Relaxed crystal structures

MgTa2N4 (Fd-3m), relaxed in r2SCAN:
{"group": "Fd-3m", "origin": 2, "cell": {"a": 8.788}, "sites": [["Mg", "8a", 0.125, 0.125, 0.125], ["Ta", "16d", 0.5, 0.5, 0.5], ["N", "32e", 0.2624, 0.2624, 0.2624]]}

Mg5Re2N8 (Pm), relaxed in r2SCAN:
{"group": "Pm", "cell": {"a": 5.682, "b": 6.84, "c": 5.309, "beta": 89.97}, "sites": [["Re", "1a", 0.83, 0, 0], ["Re", "1b", 0.1861, 0.5, 0.4977], ["Mg", "2c", 0.3351, 0.2438, 0.9959], ["Mg", "2c", 0.6845, 0.2508, 0.4918], ["Mg", "1b", 0.8473, 0.5, 0.988], ["N", "2c", 0.6909, 0.2289, 0.8841], ["N", "1a", 0.1359, 0, 0.9319], ["N", "1a", 0.7928, 0, 0.33], ["N", "2c", 0.339, 0.2914, 0.3853], ["N", "1b", 0.8766, 0.5, 0.3837], ["N", "1b", 0.1911, 0.5, 0.8456]]}

Mg5Tc2N8 (Pm), relaxed in r2SCAN:
{"group": "Pm", "cell": {"a": 5.664, "b": 6.833, "c": 5.288, "beta": 90.1}, "sites": [["Tc", "1a", 0.83, 0, 0], ["Tc", "1b", 0.1876, 0.5, 0.4967], ["Mg", "2c", 0.335, 0.2443, 0.9931], ["Mg", "2c", 0.6878, 0.2514, 0.4918], ["Mg", "1b", 0.8481, 0.5, 0.9871], ["N", "2c", 0.6905, 0.2286, 0.8845], ["N", "1a", 0.1335, 0, 0.9301], ["N", "1a", 0.7949, 0, 0.3283], ["N", "2c", 0.3387, 0.2924, 0.3857], ["N", "1b", 0.8771, 0.5, 0.3838], ["N", "1b", 0.1916, 0.5, 0.845]]}

Mg5Tc2N8 (Pc), relaxed in r2SCAN:
{"group": "Pn", "cell": {"a": 7.812, "b": 6.596, "c": 7.854, "beta": 96.35}, "sites": [["Tc", "2a", 0.415, -0.0075, 0.585], ["Tc", "2a", 0.3375, 0.5043, 0.1674], ["Mg", "2a", 0.6593, 0.7498, 0.3245], ["Mg", "2a", 0.5841, 0.2508, 0.9213], ["Mg", "2a", 0.5712, 0.7459, 0.9044], ["Mg", "2a", 0.9199, 0.5182, 0.0735], ["Mg", "2a", 0.3266, 0.0081, 0.1662], ["N", "2a", 0.8002, 0.2372, 0.1022], ["N", "2a", 0.7775, 0.7805, 0.1011], ["N", "2a", 0.5043, -0.0105, 0.3892], ["N", "2a", 0.5893, 0.001, 0.7609], ["N", "2a", 0.3551, 0.2757, 0.0305], ["N", "2a", 0.3721, 0.7293, 0.0546], ["N", "2a", 0.6311, 0.4941, 0.7621], ["N", "2a", 0.5026, 0.4973, 0.3367]]}

Mg5Tc2N8 (P1), relaxed in r2SCAN:
{"group": "P1", "cell": {"a": 5.824, "b": 6.612, "c": 5.297, "alpha": 89.58, "beta": 90.31, "gamma": 90.12}, "sites": [["Tc", "1a", 0.83, 0, 0], ["Tc", "1a", 0.168, 0.5091, 0.5064], ["Mg", "1a", 0.3342, 0.7548, 1.002], ["Mg", "1a", 0.6637, 0.2549, 0.4897], ["Mg", "1a", 0.6709, 0.7511, 0.4977], ["Mg", "1a", 0.8414, 0.4993, 0.9955], ["Mg", "1a", 0.1601, 0.012, 0.4969], ["N", "1a", 0.7079, 0.2245, 0.879], ["N", "1a", 0.6713, 0.7701, 0.8933], ["N", "1a", 0.1119, 0.9785, 0.8882], ["N", "1a", 0.8286, 0.0049, 0.3457], ["N", "1a", 0.3177, 0.2862, 0.4252], ["N", "1a", 0.324, 0.7375, 0.3947], ["N", "1a", 0.868, 0.5025, 0.3899], ["N", "1a", 0.1589, 0.5228, 0.8347]]}

Mg3W2N6 (C2/m), relaxed in r2SCAN:
{"group": "C2/m", "cell": {"a": 5.293, "b": 9.069, "c": 5.265, "beta": 110.56}, "sites": [["W", "4g", 0, 0.172, 0], ["Mg", "2c", 0, 0, 0.5], ["Mg", "4h", 0, 0.6529, 0.5], ["N", "4i", 0.2108, 0, 0.2405], ["N", "8j", 0.2631, 0.3152, 0.2331]]}

Mg2Ti5N8 (C2/m), relaxed in r2SCAN:
{"group": "C2/m", "cell": {"a": 10.405, "b": 5.992, "c": 5.244, "beta": 110.44}, "sites": [["Ti", "2b", 0, 0.5, 0], ["Mg", "4e", 0.25, 0.25, 0], ["Ti", "4h", 0, 0.2423, 0.5], ["Ti", "4i", 0.2402, 0, 0.4833], ["N", "4i", 0.8749, 0, 0.2936], ["N", "4i", 0.3806, 0, 0.2456], ["N", "8j", 0.1266, 0.2662, 0.27]]}

Mg7Ti10N18 (C2), relaxed in r2SCAN:
{"group": "C2", "cell": {"a": 15.652, "b": 9.012, "c": 5.266, "beta": 109.68}, "sites": [["Ti", "2a", 0, 0.008, 0], ["Mg", "2a", 0, 0.6561, 0], ["Mg", "4c", 0.1652, 0.1662, -0.0065], ["Mg", "4c", 0.1633, 0.494, -0.0079], ["Mg", "4c", 0.1677, 0.8289, 0.0052], ["Ti", "2b", 0, 0.167, 0.5], ["Ti", "2b", 0, 0.4908, 0.5], ["Ti", "2b", 0, 0.8255, 0.5], ["Ti", "4c", 0.1737, -0.0033, 0.5051], ["Ti", "4c", 0.159, 0.3327, 0.4739], ["Ti", "4c", 0.1667, 0.663, 0.4981], ["N", "4c", 0.9228, -0.0025, 0.2505], ["N", "4c", 0.9164, 0.3285, 0.2939], ["N", "4c", 0.9189, 0.6641, 0.2693], ["N", "4c", 0.0841, 0.1508, 0.265], ["N", "4c", 0.0879, 0.5012, 0.2774], ["N", "4c", 0.0835, 0.8329, 0.266], ["N", "4c", 0.2518, -0.0036, 0.2772], ["N", "4c", 0.2513, 0.3303, 0.2597], ["N", "4c", 0.252, 0.6603, 0.2723]]}

Mg6Ti9N16 (R-3m), relaxed in r2SCAN:
{"group": "R-3m", "cell": {"a": 6.014, "c": 29.797}, "sites": [["Mg", "9e", 0.5, 0, 0], ["Mg", "9d", 0.5, 0, 0.5], ["Ti", "3b", 0, 0, 0.5], ["Ti", "6c", 0, 0, 0.2498], ["Ti", "18h", 0.5037, 0.4963, 0.2517], ["N", "6c", 0, 0, 0.1208], ["N", "18h", 0.4939, 0.5061, 0.1246], ["N", "6c", 0, 0, 0.3773], ["N", "18h", 0.4945, 0.5055, 0.3818]]}

Mg6Ti9N16 (C2/m), relaxed in r2SCAN:
{"group": "C2/m", "cell": {"a": 10.405, "b": 6.011, "c": 10.526, "beta": 109.23}, "sites": [["Mg", "2b", 0, 0.5, 0], ["Mg", "4e", 0.25, 0.25, 0], ["Ti", "2c", 0, 0, 0.5], ["Mg", "2d", 0, 0.5, 0.5], ["Mg", "4f", 0.25, 0.25, 0.5], ["Ti", "8j", -0.0019, 0.2478, 0.2447], ["Ti", "4i", 0.2394, 0, 0.2398], ["Ti", "4i", 0.7504, 0, 0.2544], ["N", "4i", 0.8755, 0, 0.1427], ["N", "4i", 0.3766, 0, 0.1341], ["N", "8j", 0.1334, 0.2515, 0.1443], ["N", "4i", 0.8809, 0, 0.6306], ["N", "4i", 0.3805, 0, 0.6343], ["N", "8j", 0.1217, 0.2403, 0.6251]]}

Mg4Ti7N12 (C2), relaxed in r2SCAN:
{"group": "C2", "cell": {"a": 5.199, "b": 9.009, "c": 10.445, "beta": 109.28}, "sites": [["Ti", "2a", 0, 0, 0], ["Mg", "2a", 0, 0.6695, 0], ["Mg", "2b", 0, 0.004, 0.5], ["Mg", "2b", 0, 0.3362, 0.5], ["Mg", "2b", 0, 0.6667, 0.5], ["Ti", "4c", 0.0069, 0.1677, 0.2471], ["Ti", "4c", 0.0034, 0.4994, 0.2446], ["Ti", "4c", 1.0026, 0.8346, 0.2496], ["N", "4c", 0.773, 0.0089, 0.1327], ["N", "4c", 0.7361, 0.3425, 0.1315], ["N", "4c", 0.7555, 0.6563, 0.1329], ["N", "4c", 0.7573, 0.0021, 0.6347], ["N", "4c", 0.7584, 0.3357, 0.6384], ["N", "4c", 0.758, 0.6696, 0.6368]]}

Mg6Ti9N16 (P2/m), relaxed in r2SCAN:
{"group": "P2/m", "cell": {"a": 12.232, "b": 3.017, "c": 8.476, "beta": 89.3}, "sites": [["Ti", "1d", 0.5, 0, 0], ["Ti", "1c", 0, 0, 0.5], ["Ti", "1g", 0.5, 0, 0.5], ["Ti", "2m", 0.2451, 0, 0.0122], ["Ti", "2n", 0.1174, 0.5, 0.2443], ["Ti", "2n", 0.3693, 0.5, 0.748], ["Mg", "2n", 0.1179, 0.5, 0.7652], ["Mg", "2m", 0.2441, 0, 0.4996], ["Mg", "2n", 0.3726, 0.5, 0.255], ["N", "2m", 0.0101, 0, 0.2588], ["N", "2m", 0.5051, 0, 0.2498], ["N", "2m", 0.247, 0, 0.2453], ["N", "2m", 0.2605, 0, 0.7582], ["N", "2n", 0.1489, 0.5, 0.0108], ["N", "2n", 0.1181, 0.5, 0.4963], ["N", "2n", 0.384, 0.5, 0.9966], ["N", "2n", 0.384, 0.5, 0.5093]]}

Mg6Ti9N16 (P2/m), relaxed in r2SCAN:
{"group": "P2/m", "cell": {"a": 10.438, "b": 3.007, "c": 10.56, "beta": 109.33}, "sites": [["Mg", "2n", 0.2362, 0.5, 0.002], ["Mg", "1d", 0.5, 0, 0], ["Ti", "1g", 0.5, 0, 0.5], ["Mg", "1c", 0, 0, 0.5], ["Mg", "2n", 0.2467, 0.5, 0.5005], ["Ti", "2n", 1.0039, 0.5, 0.242], ["Ti", "2m", 0.2455, 0, 0.2491], ["Ti", "2n", 0.5024, 0.5, 0.2449], ["Ti", "2m", 0.7581, 0, 0.2495], ["N", "2n", 0.1416, 0.5, 0.1531], ["N", "2m", 0.8757, 0, 0.1405], ["N", "2m", 0.378, 0, 0.1377], ["N", "2n", 0.6262, 0.5, 0.1375], ["N", "2n", 0.3826, 0.5, 0.3812], ["N", "2m", 0.1218, 0, 0.3656], ["N", "2n", 0.8689, 0.5, 0.3658], ["N", "2m", 0.615, 0, 0.3717]]}

Mg6Ti9N16 (Cmcm), relaxed in r2SCAN:
{"group": "Cmcm", "cell": {"a": 2.961, "b": 10.002, "c": 41.136}, "sites": [["Ti", "8f", 0, 0.6346, 0.0181], ["Mg", "8f", 0, 0.9052, 0.0478], ["Ti", "8f", 0, 0.1776, 0.0822], ["Mg", "8f", 0, 0.4485, 0.1108], ["Ti", "8f", 0, 0.7235, 0.145], ["Mg", "8f", 0, -0.0097, 0.1749], ["Ti", "8f", 0, 0.2539, 0.2086], ["Ti", "4c", 0, 0.498, 0.25], ["N", "4a", 0, 0, 0], ["N", "8f", 0, 0.2619, 0.03], ["N", "8f", 0, 0.5524, 0.062], ["N", "8f", 0, 0.8049, 0.0941], ["N", "8f", 0, 0.094, 0.125], ["N", "8f", 0, 0.3466, 0.1574], ["N", "8f", 0, 0.6369, 0.188], ["N", "8f", 0, 0.8889, 0.2201], ["N", "4c", 0, 0.1435, 0.25]]}
